Relaxed structures from a DFT study of the reaction MeOH → OMe* + H* (dissociative adsorption) on bare β-Si3N4(0001)

They can include metastable forms, forms that only their symmetry keeps from distorting, and reference structures, such as a clean host or a free molecule. Many lattices were held, and may come from another functional. Learned potentials proposed many of the starting structures, and made any amorphous part.

A slab (1 C, 22 H, 60 N, 1 O and 45 Si atoms), relaxed in r2SCAN+rVV10 with the first 60 atoms held:
129
Lattice="13.1581 0 0 -6.5791 11.3953 0 0 0 25" pbc="T T F"
H 10.907 0.976 6
H 6.859 1.361 6
H 1.971 1.461 6
H 4.328 4.775 6
H 0.28 5.159 6
H 8.55 5.26 6
H -2.251 8.573 6
H 6.859 8.958 6
H 1.971 9.058 6
H 4.546 1.866 6.36
H -0.657 2.727 6.36
H 9.269 3.005 6.359
H -2.033 5.664 6.36
H 5.922 6.525 6.36
H 2.689 6.803 6.359
H 4.546 9.463 6.36
H -0.657 10.323 6.36
H -3.89 10.602 6.359
N 8.772 0 7.197
Si 10.487 0.212 7.197
Si 7.731 1.379 7.197
Si 1.52 2.207 7.197
N -0.203 2.392 7.197
N 4.609 2.426 7.197
N 8.752 2.779 7.197
N 2.193 3.798 7.197
Si 3.908 4.011 7.197
Si 1.152 5.177 7.197
Si 8.099 6.006 7.197
N -1.97 6.225 7.197
N 6.376 6.191 7.197
N 2.173 6.577 7.197
N -4.386 7.597 7.197
Si -2.672 7.809 7.197
Si 7.731 8.975 7.197
Si 1.52 9.804 7.197
N -0.203 9.989 7.197
N 4.609 10.023 7.197
N -4.406 10.375 7.197
N 4.386 0 8.649
N 10.985 1.02 8.649
N 1.97 1.372 8.649
N 6.783 1.406 8.649
Si 5.059 1.591 8.649
Si -1.152 2.42 8.649
Si 9.251 3.586 8.649
N -2.193 3.799 8.649
N 4.406 4.818 8.649
N 0.203 5.205 8.649
N 8.549 5.171 8.649
Si -1.52 5.389 8.649
Si 5.427 6.218 8.649
Si 2.672 7.384 8.649
N 4.386 7.597 8.649
N -2.173 8.617 8.649
N 1.97 8.969 8.649
N 6.782 9.003 8.649
Si 5.059 9.188 8.649
Si -1.152 10.017 8.649
Si -3.908 11.183 8.649
Si 10.488 0.186 10.059
Si 7.745 1.392 10.07
Si 1.491 2.208 10.072
N -0.233 2.355 10.114
N 4.643 2.414 10.109
N 8.742 2.812 10.109
N 2.196 3.799 10.124
Si 3.927 3.981 10.073
Si 1.171 5.205 10.07
Si 8.066 6.003 10.073
N -1.93 6.211 10.114
N 6.342 6.157 10.118
N 2.168 6.614 10.108
N 8.766 7.594 10.119
Si -2.656 7.783 10.073
Si 7.755 9.003 10.065
Si 1.482 9.78 10.127
N -0.235 9.956 10.111
N 4.659 10.017 10.116
N -4.425 10.418 10.111
N 2.198 11.386 10.123
N 10.944 0.994 11.538
N 6.796 1.332 11.524
N 2.014 1.43 11.539
N 0.229 5.106 11.535
N 8.602 5.234 11.544
N -2.272 8.638 11.53
Si 5.073 1.568 11.627
Si -1.165 2.406 11.636
Si 9.242 3.601 11.633
N 10.96 3.786 11.595
N 4.342 4.81 11.552
Si -1.501 5.368 11.633
Si 5.412 6.188 11.646
Si 2.655 7.416 11.634
N 4.392 7.594 11.619
N 6.821 8.946 11.551
N 2.005 9.022 11.593
Si 5.098 9.141 11.566
Si -1.152 10.008 11.649
Si -3.9 11.207 11.63
N -2.198 11.391 11.577
Si 10.319 0.049 12.767
Si 7.92 1.449 12.777
Si 1.325 2.323 12.798
Si 3.867 3.749 12.791
Si 1.377 5.21 12.776
Si 7.933 6.166 12.79
Si -2.663 7.589 12.794
Si -5.164 9.061 12.783
N -0.256 2.356 13.049
N 4.645 2.374 13.043
N 8.752 2.8 13.023
N -1.921 6.191 13.038
N 6.352 6.206 13.043
N 2.253 6.52 12.998
N -0.275 9.894 13.039
N 4.603 10.035 13.001
N -4.404 10.441 13.046
Si 1.343 9.731 13.083
N 8.709 0.002 13.227
N 2.189 3.753 13.265
N -4.355 7.601 13.255
H 4.174 9.413 13.694
O 2.082 9.046 14.366
H 0.487 7.834 14.953
C 1.431 8.23 15.338
H 2.092 7.399 15.585
H 1.23 8.827 16.232

A slab (1 C, 22 H, 60 N, 1 O and 45 Si atoms), relaxed in r2SCAN+rVV10 with the first 60 atoms held:
129
Lattice="13.1581 0 0 -6.5791 11.3953 0 0 0 25" pbc="T T F"
H 10.907 0.976 6
H 6.859 1.361 6
H 1.971 1.461 6
H 4.328 4.775 6
H 0.28 5.159 6
H 8.55 5.26 6
H -2.251 8.573 6
H 6.859 8.958 6
H 1.971 9.058 6
H 4.546 1.866 6.36
H -0.657 2.727 6.36
H 9.268 3.005 6.359
H -2.033 5.664 6.36
H 5.922 6.525 6.36
H 2.69 6.803 6.359
H 4.546 9.463 6.36
H -0.657 10.323 6.36
H -3.89 10.602 6.359
N 8.772 0 7.197
Si 10.487 0.212 7.197
Si 7.731 1.378 7.197
Si 1.52 2.207 7.197
N -0.203 2.392 7.197
N 4.609 2.426 7.197
N 8.752 2.779 7.197
N 2.193 3.798 7.197
Si 3.908 4.011 7.197
Si 1.152 5.177 7.197
Si 8.099 6.006 7.197
N -1.97 6.225 7.197
N 6.376 6.19 7.197
N 2.173 6.577 7.197
N -4.386 7.597 7.197
Si -2.672 7.809 7.197
Si 7.731 8.975 7.197
Si 1.52 9.804 7.197
N -0.203 9.989 7.197
N 4.609 10.023 7.197
N -4.406 10.375 7.197
N 4.386 0 8.649
N 10.985 1.02 8.649
N 1.97 1.372 8.649
N 6.782 1.406 8.649
Si 5.059 1.591 8.649
Si -1.152 2.42 8.649
Si 9.251 3.586 8.649
N -2.193 3.798 8.649
N 4.406 4.818 8.649
N 0.203 5.205 8.649
N 8.549 5.171 8.649
Si -1.52 5.39 8.649
Si 5.427 6.218 8.649
Si 2.672 7.384 8.649
N 4.386 7.597 8.649
N -2.173 8.617 8.649
N 1.97 8.969 8.649
N 6.782 9.003 8.649
Si 5.059 9.188 8.649
Si -1.152 10.017 8.649
Si -3.908 11.183 8.649
Si 10.505 0.182 10.071
Si 7.747 1.401 10.066
Si 1.489 2.21 10.071
N -0.235 2.355 10.116
N 4.652 2.418 10.113
N 8.743 2.813 10.107
N 2.191 3.8 10.117
Si 3.923 3.988 10.074
Si 1.167 5.205 10.071
Si 8.066 5.992 10.11
N -1.922 6.214 10.115
N 6.347 6.152 10.114
N 2.156 6.621 10.113
N -4.382 7.588 10.123
Si -2.659 7.78 10.066
Si 7.748 8.992 10.069
Si 1.487 9.803 10.072
N -0.234 9.956 10.113
N 4.652 10.013 10.113
N -4.424 10.417 10.111
N 2.195 11.394 10.121
N 10.905 1.023 11.548
N 6.807 1.311 11.531
N 2.021 1.445 11.544
N 4.315 4.837 11.54
N 0.239 5.126 11.549
N -2.258 8.63 11.532
N 6.811 8.921 11.532
N 2.02 9.031 11.542
N 4.378 -0.001 11.591
Si 5.075 1.576 11.632
Si -1.17 2.401 11.639
Si 9.251 3.605 11.618
N -2.188 3.795 11.606
N 8.598 5.218 11.584
Si -1.496 5.38 11.636
Si 5.428 6.208 11.649
Si 2.68 7.407 11.633
N 4.388 7.593 11.586
Si 5.086 9.167 11.632
Si -1.18 10.005 11.632
Si -3.918 11.207 11.635
Si 7.951 1.426 12.766
Si 1.336 2.365 12.79
Si 3.889 3.78 12.789
Si 1.392 5.267 12.784
Si -2.739 7.578 12.764
Si -5.199 9.052 12.766
Si 1.324 9.932 12.791
Si 3.87 11.35 12.784
N -0.245 2.385 13.049
N 4.652 2.395 13.04
N 8.77 2.776 13.007
Si 7.945 6.006 12.973
N 6.337 6.119 13.035
N -1.937 6.212 13.036
N 2.181 6.634 13.044
N -0.256 9.975 13.041
N 4.646 9.977 13.043
N -4.419 10.426 13.034
N 8.759 7.606 13.242
N 2.204 3.801 13.259
N 2.191 11.37 13.258
H 10.422 4.453 14.521
O 8.572 5.441 14.598
H 8.767 6.306 14.996
H 9.043 3.515 15.193
C 9.546 4.47 15.165
H 9.778 4.85 16.159

A slab (1 C, 22 H, 60 N, 1 O and 45 Si atoms), relaxed in r2SCAN+rVV10 with the first 60 atoms held:
129
Lattice="13.1581 0 0 -6.5791 11.3953 0 0 0 25" pbc="T T F"
H 10.907 0.976 6
H 6.859 1.361 6
H 1.971 1.461 6
H 4.328 4.775 6
H 0.28 5.159 6
H 8.55 5.26 6
H -2.251 8.573 6
H 6.859 8.958 6
H 1.971 9.058 6
H 4.546 1.866 6.36
H -0.657 2.727 6.36
H 9.269 3.005 6.359
H -2.033 5.664 6.36
H 5.922 6.525 6.36
H 2.689 6.803 6.359
H 4.546 9.463 6.36
H -0.657 10.323 6.36
H -3.89 10.602 6.359
N 8.772 0 7.197
Si 10.487 0.212 7.197
Si 7.731 1.379 7.197
Si 1.52 2.207 7.197
N -0.203 2.392 7.197
N 4.609 2.426 7.197
N 8.752 2.779 7.197
N 2.193 3.798 7.197
Si 3.908 4.011 7.197
Si 1.152 5.177 7.197
Si 8.099 6.006 7.197
N -1.97 6.225 7.197
N 6.376 6.191 7.197
N 2.173 6.577 7.197
N -4.386 7.597 7.197
Si -2.672 7.809 7.197
Si 7.731 8.975 7.197
Si 1.52 9.804 7.197
N -0.203 9.989 7.197
N 4.609 10.023 7.197
N -4.406 10.375 7.197
N 4.386 0 8.649
N 10.985 1.02 8.649
N 1.97 1.372 8.649
N 6.783 1.406 8.649
Si 5.059 1.591 8.649
Si -1.152 2.42 8.649
Si 9.251 3.586 8.649
N -2.193 3.799 8.649
N 4.406 4.818 8.649
N 0.203 5.205 8.649
N 8.549 5.171 8.649
Si -1.52 5.389 8.649
Si 5.427 6.218 8.649
Si 2.672 7.384 8.649
N 4.386 7.597 8.649
N -2.173 8.617 8.649
N 1.97 8.969 8.649
N 6.782 9.003 8.649
Si 5.059 9.188 8.649
Si -1.152 10.017 8.649
Si -3.908 11.183 8.649
N 8.78 0.009 10.118
Si 10.512 0.205 10.124
Si 7.749 1.404 10.07
Si 1.486 2.209 10.072
N -0.232 2.362 10.108
N 4.653 2.415 10.113
N 8.74 2.821 10.11
N 2.194 3.8 10.122
Si 3.924 3.98 10.072
Si 1.168 5.206 10.072
Si 8.068 6.006 10.071
N -1.924 6.214 10.114
N 6.346 6.161 10.113
N 2.165 6.619 10.111
N -4.386 7.597 10.118
Si -2.654 7.778 10.071
Si 7.752 9.004 10.066
Si 1.497 9.814 10.069
N -0.23 9.952 10.108
N 4.651 10.018 10.112
N -4.422 10.421 10.113
N 6.813 1.323 11.535
N 2.028 1.442 11.544
N 4.337 4.823 11.544
N 0.245 5.148 11.546
N 8.596 5.238 11.544
N -2.261 8.622 11.543
N 6.812 8.929 11.539
N 2.031 9.042 11.536
N 10.967 0.985 11.609
Si 5.088 1.57 11.631
Si -1.167 2.404 11.634
Si 9.248 3.607 11.63
N 10.963 3.795 11.582
Si -1.492 5.369 11.636
Si 5.409 6.198 11.634
Si 2.658 7.416 11.63
N 4.384 7.59 11.603
Si 5.075 9.156 11.57
Si -1.171 9.996 11.632
Si -3.903 11.213 11.633
N -2.191 11.389 11.583
Si 7.96 1.442 12.782
Si 1.365 2.383 12.789
Si 3.898 3.77 12.796
Si 1.392 5.269 12.791
Si 7.912 6.157 12.789
Si -2.699 7.563 12.79
Si -5.185 9.059 12.773
Si 1.329 9.99 12.759
N 4.652 2.381 13.04
N -0.207 2.5 13.012
N 8.746 2.818 13.021
N -1.941 6.178 13.044
N 6.331 6.194 13.044
N 2.19 6.635 13.044
N -0.249 9.946 13.029
N 4.626 10.016 12.979
N -4.395 10.422 13.035
Si 10.554 0.193 13.106
N 2.187 11.39 13.234
N 2.23 3.818 13.265
N -4.381 7.594 13.253
H 4.517 9.418 13.793
O 11.086 0.797 14.487
H 10.994 2.85 14.758
C 10.753 1.927 15.285
H 9.69 1.922 15.539
H 11.348 1.856 16.197

A slab (1 C, 22 H, 60 N, 1 O and 45 Si atoms), relaxed in r2SCAN+rVV10 with the first 60 atoms held:
129
Lattice="13.1581 0 0 -6.5791 11.3953 0 0 0 25" pbc="T T F"
H 10.907 0.976 6
H 6.859 1.361 6
H 1.971 1.461 6
H 4.328 4.775 6
H 0.28 5.159 6
H 8.55 5.26 6
H -2.251 8.573 6
H 6.859 8.958 6
H 1.971 9.058 6
H 4.546 1.866 6.36
H -0.657 2.727 6.36
H 9.269 3.005 6.359
H -2.033 5.664 6.36
H 5.922 6.525 6.36
H 2.689 6.803 6.359
H 4.546 9.463 6.36
H -0.657 10.323 6.36
H -3.89 10.602 6.359
N 8.772 0 7.197
Si 10.487 0.212 7.197
Si 7.731 1.379 7.197
Si 1.52 2.207 7.197
N -0.203 2.392 7.197
N 4.609 2.426 7.197
N 8.752 2.779 7.197
N 2.193 3.798 7.197
Si 3.908 4.011 7.197
Si 1.152 5.177 7.197
Si 8.099 6.006 7.197
N -1.97 6.225 7.197
N 6.376 6.191 7.197
N 2.173 6.577 7.197
N -4.386 7.597 7.197
Si -2.672 7.809 7.197
Si 7.731 8.975 7.197
Si 1.52 9.804 7.197
N -0.203 9.989 7.197
N 4.609 10.023 7.197
N -4.406 10.375 7.197
N 4.386 0 8.649
N 10.985 1.02 8.649
N 1.97 1.372 8.649
N 6.783 1.406 8.649
Si 5.059 1.591 8.649
Si -1.152 2.42 8.649
Si 9.251 3.586 8.649
N -2.193 3.799 8.649
N 4.406 4.818 8.649
N 0.203 5.205 8.649
N 8.549 5.171 8.649
Si -1.52 5.389 8.649
Si 5.427 6.218 8.649
Si 2.672 7.384 8.649
N 4.386 7.597 8.649
N -2.173 8.617 8.649
N 1.97 8.969 8.649
N 6.782 9.003 8.649
Si 5.059 9.188 8.649
Si -1.152 10.017 8.649
Si -3.908 11.183 8.649
N 8.78 0.008 10.117
Si 10.511 0.205 10.123
Si 7.749 1.403 10.07
Si 1.486 2.209 10.073
N -0.232 2.362 10.108
N 4.653 2.415 10.113
N 8.74 2.821 10.11
N 2.194 3.8 10.121
Si 3.924 3.98 10.072
Si 1.168 5.206 10.072
Si 8.068 6.006 10.071
N -1.924 6.214 10.114
N 6.346 6.161 10.113
N 2.164 6.619 10.112
N -4.386 7.597 10.117
Si -2.654 7.779 10.071
Si 7.752 9.004 10.066
Si 1.496 9.814 10.069
N -0.23 9.952 10.108
N 4.651 10.018 10.112
N -4.422 10.421 10.113
N 6.814 1.322 11.534
N 2.028 1.442 11.544
N 4.337 4.823 11.543
N 0.245 5.148 11.546
N 8.596 5.238 11.543
N -2.262 8.622 11.543
N 6.812 8.929 11.539
N 2.03 9.042 11.536
N 10.966 0.986 11.608
Si 5.089 1.57 11.631
Si -1.167 2.404 11.634
Si 9.248 3.608 11.63
N 10.963 3.795 11.582
Si -1.492 5.369 11.636
Si 5.409 6.198 11.634
Si 2.657 7.416 11.631
N 4.384 7.59 11.603
Si 5.075 9.156 11.57
Si -1.171 9.996 11.632
Si -3.904 11.213 11.633
N -2.191 11.389 11.584
Si 7.96 1.443 12.781
Si 1.366 2.384 12.788
Si 3.899 3.77 12.796
Si 1.391 5.269 12.792
Si 7.912 6.156 12.789
Si -2.699 7.563 12.79
Si -5.187 9.059 12.774
Si 1.329 9.991 12.759
N 4.654 2.382 13.04
N -0.207 2.502 13.011
N 8.743 2.82 13.021
N -1.94 6.178 13.044
N 6.331 6.193 13.044
N 2.19 6.634 13.044
N -0.249 9.945 13.029
N 4.626 10.017 12.978
N -4.396 10.422 13.035
Si 10.553 0.194 13.105
N 2.186 11.39 13.234
N 2.23 3.817 13.264
N -4.381 7.594 13.253
H 4.516 9.419 13.792
O 11.087 0.802 14.484
H 10.949 2.857 14.736
C 10.755 1.932 15.28
H 9.702 1.899 15.574
H 11.383 1.888 16.171

A slab (1 C, 22 H, 60 N, 1 O and 45 Si atoms), relaxed in r2SCAN+rVV10 with the first 60 atoms held:
129
Lattice="13.1581 0 0 -6.5791 11.3953 0 0 0 25" pbc="T T F"
H 10.907 0.976 6
H 6.859 1.361 6
H 1.971 1.461 6
H 4.328 4.775 6
H 0.28 5.159 6
H 8.55 5.26 6
H -2.251 8.573 6
H 6.859 8.958 6
H 1.971 9.058 6
H 4.546 1.866 6.36
H -0.657 2.727 6.36
H 9.269 3.005 6.359
H -2.033 5.664 6.36
H 5.922 6.525 6.36
H 2.689 6.803 6.359
H 4.546 9.463 6.36
H -0.657 10.323 6.36
H -3.89 10.602 6.359
N 8.772 0 7.197
Si 10.487 0.212 7.197
Si 7.731 1.379 7.197
Si 1.52 2.207 7.197
N -0.203 2.392 7.197
N 4.609 2.426 7.197
N 8.752 2.779 7.197
N 2.193 3.798 7.197
Si 3.908 4.011 7.197
Si 1.152 5.177 7.197
Si 8.099 6.006 7.197
N -1.97 6.225 7.197
N 6.376 6.191 7.197
N 2.173 6.577 7.197
N -4.386 7.597 7.197
Si -2.672 7.809 7.197
Si 7.731 8.975 7.197
Si 1.52 9.804 7.197
N -0.203 9.989 7.197
N 4.609 10.023 7.197
N -4.406 10.375 7.197
N 4.386 0 8.649
N 10.985 1.02 8.649
N 1.97 1.372 8.649
N 6.783 1.406 8.649
Si 5.059 1.591 8.649
Si -1.152 2.42 8.649
Si 9.251 3.586 8.649
N -2.193 3.799 8.649
N 4.406 4.818 8.649
N 0.203 5.205 8.649
N 8.549 5.171 8.649
Si -1.52 5.389 8.649
Si 5.427 6.218 8.649
Si 2.672 7.384 8.649
N 4.386 7.597 8.649
N -2.173 8.617 8.649
N 1.97 8.969 8.649
N 6.782 9.003 8.649
Si 5.059 9.188 8.649
Si -1.152 10.017 8.649
Si -3.908 11.183 8.649
N 8.779 0.009 10.114
Si 10.51 0.206 10.123
Si 7.748 1.405 10.072
Si 1.485 2.21 10.07
N -0.233 2.36 10.11
N 4.653 2.415 10.113
N 8.74 2.822 10.111
N 2.194 3.8 10.121
Si 3.925 3.979 10.072
Si 1.168 5.205 10.072
Si 8.069 6.007 10.07
N -1.923 6.214 10.115
N 6.346 6.162 10.113
N 2.164 6.619 10.112
N -4.386 7.598 10.115
Si -2.653 7.778 10.071
Si 7.754 9.004 10.064
Si 1.497 9.816 10.067
N -0.23 9.952 10.108
N 4.652 10.018 10.112
N -4.423 10.422 10.113
N 6.813 1.321 11.538
N 2.034 1.445 11.539
N 4.337 4.824 11.543
N 0.246 5.145 11.547
N 8.6 5.243 11.542
N -2.266 8.625 11.542
N 6.814 8.928 11.537
N 2.033 9.044 11.535
N 10.966 0.98 11.611
Si 5.089 1.57 11.632
Si -1.171 2.401 11.64
Si 9.246 3.609 11.635
N 10.963 3.794 11.582
Si -1.493 5.367 11.637
Si 5.41 6.199 11.634
Si 2.657 7.418 11.629
N 4.384 7.592 11.604
Si 5.08 9.156 11.568
Si -1.172 9.996 11.632
Si -3.905 11.215 11.632
N -2.193 11.389 11.586
Si 7.959 1.453 12.789
Si 1.37 2.39 12.779
Si 3.899 3.772 12.796
Si 1.391 5.274 12.792
Si 7.915 6.155 12.791
Si -2.696 7.563 12.789
Si -5.183 9.057 12.771
Si 1.324 9.994 12.754
N 4.648 2.381 13.04
N -0.203 2.479 13.012
N 8.729 2.836 13.025
N -1.935 6.181 13.043
N 6.333 6.198 13.043
N 2.19 6.639 13.045
N -0.252 9.94 13.029
N 4.641 10.016 12.986
N -4.41 10.43 13.037
Si 10.541 0.188 13.104
N 2.184 11.392 13.219
N 2.229 3.822 13.263
N -4.378 7.595 13.254
H 4.477 9.394 13.773
O 10.916 0.892 14.495
H 12.86 0.17 14.789
C 12.076 0.736 15.302
H -0.697 1.725 15.545
H 11.79 0.215 16.22

A slab (1 C, 22 H, 60 N, 1 O and 45 Si atoms), relaxed in r2SCAN+rVV10 with the first 60 atoms held:
129
Lattice="13.1581 0 0 -6.5791 11.3953 0 0 0 25" pbc="T T F"
H 10.907 0.976 6
H 6.859 1.361 6
H 1.971 1.461 6
H 4.328 4.775 6
H 0.28 5.159 6
H 8.55 5.26 6
H -2.251 8.573 6
H 6.859 8.958 6
H 1.971 9.058 6
H 4.546 1.866 6.36
H -0.657 2.727 6.36
H 9.268 3.005 6.359
H -2.033 5.664 6.36
H 5.922 6.525 6.36
H 2.69 6.803 6.359
H 4.546 9.463 6.36
H -0.657 10.323 6.36
H -3.89 10.602 6.359
N 8.772 0 7.197
Si 10.487 0.212 7.197
Si 7.731 1.378 7.197
Si 1.52 2.207 7.197
N -0.203 2.392 7.197
N 4.609 2.426 7.197
N 8.752 2.779 7.197
N 2.193 3.798 7.197
Si 3.908 4.011 7.197
Si 1.152 5.177 7.197
Si 8.099 6.006 7.197
N -1.97 6.225 7.197
N 6.376 6.19 7.197
N 2.173 6.577 7.197
N -4.386 7.597 7.197
Si -2.672 7.809 7.197
Si 7.731 8.975 7.197
Si 1.52 9.804 7.197
N -0.203 9.989 7.197
N 4.609 10.023 7.197
N -4.406 10.375 7.197
N 4.386 0 8.649
N 10.985 1.02 8.649
N 1.97 1.372 8.649
N 6.782 1.406 8.649
Si 5.059 1.591 8.649
Si -1.152 2.42 8.649
Si 9.251 3.586 8.649
N -2.193 3.798 8.649
N 4.406 4.818 8.649
N 0.203 5.205 8.649
N 8.549 5.171 8.649
Si -1.52 5.39 8.649
Si 5.427 6.218 8.649
Si 2.672 7.384 8.649
N 4.386 7.597 8.649
N -2.173 8.617 8.649
N 1.97 8.969 8.649
N 6.782 9.003 8.649
Si 5.059 9.188 8.649
Si -1.152 10.017 8.649
Si -3.908 11.183 8.649
N 8.779 0.009 10.118
Si 10.511 0.205 10.124
Si 7.749 1.404 10.07
Si 1.486 2.209 10.073
N -0.232 2.361 10.108
N 4.653 2.415 10.113
N 8.74 2.821 10.11
N 2.194 3.8 10.122
Si 3.924 3.979 10.072
Si 1.168 5.206 10.072
Si 8.068 6.006 10.071
N -1.924 6.214 10.115
N 6.346 6.161 10.114
N 2.165 6.618 10.112
N -4.386 7.597 10.118
Si -2.654 7.779 10.071
Si 7.752 9.004 10.066
Si 1.496 9.814 10.069
N -0.23 9.952 10.109
N 4.651 10.018 10.112
N -4.422 10.421 10.113
N 6.813 1.322 11.535
N 2.028 1.442 11.544
N 4.336 4.822 11.544
N 0.245 5.147 11.546
N 8.596 5.238 11.544
N -2.262 8.622 11.543
N 6.812 8.928 11.539
N 2.031 9.042 11.536
N 10.966 0.985 11.609
Si 5.088 1.57 11.632
Si -1.168 2.403 11.634
Si 9.248 3.607 11.631
N 10.963 3.795 11.582
Si -1.492 5.369 11.636
Si 5.408 6.198 11.634
Si 2.658 7.416 11.631
N 4.384 7.59 11.603
Si 5.075 9.156 11.57
Si -1.171 9.996 11.633
Si -3.903 11.213 11.633
N -2.191 11.389 11.584
Si 7.96 1.442 12.781
Si 1.365 2.383 12.789
Si 3.898 3.769 12.796
Si 1.391 5.269 12.791
Si 7.912 6.157 12.789
Si -2.699 7.563 12.79
Si -5.186 9.059 12.774
Si 1.329 9.99 12.76
N 4.653 2.381 13.04
N -0.207 2.499 13.012
N 8.745 2.819 13.022
N -1.94 6.178 13.045
N 6.331 6.194 13.044
N 2.19 6.634 13.044
N -0.249 9.945 13.03
N 4.626 10.016 12.979
N -4.396 10.423 13.035
Si 10.553 0.193 13.106
N 2.187 11.39 13.234
N 2.229 3.817 13.265
N -4.381 7.594 13.254
H 4.518 9.418 13.793
O 11.086 0.795 14.488
H 11.014 2.848 14.763
C 10.755 1.926 15.285
H 9.688 1.933 15.524
H 11.336 1.846 16.205
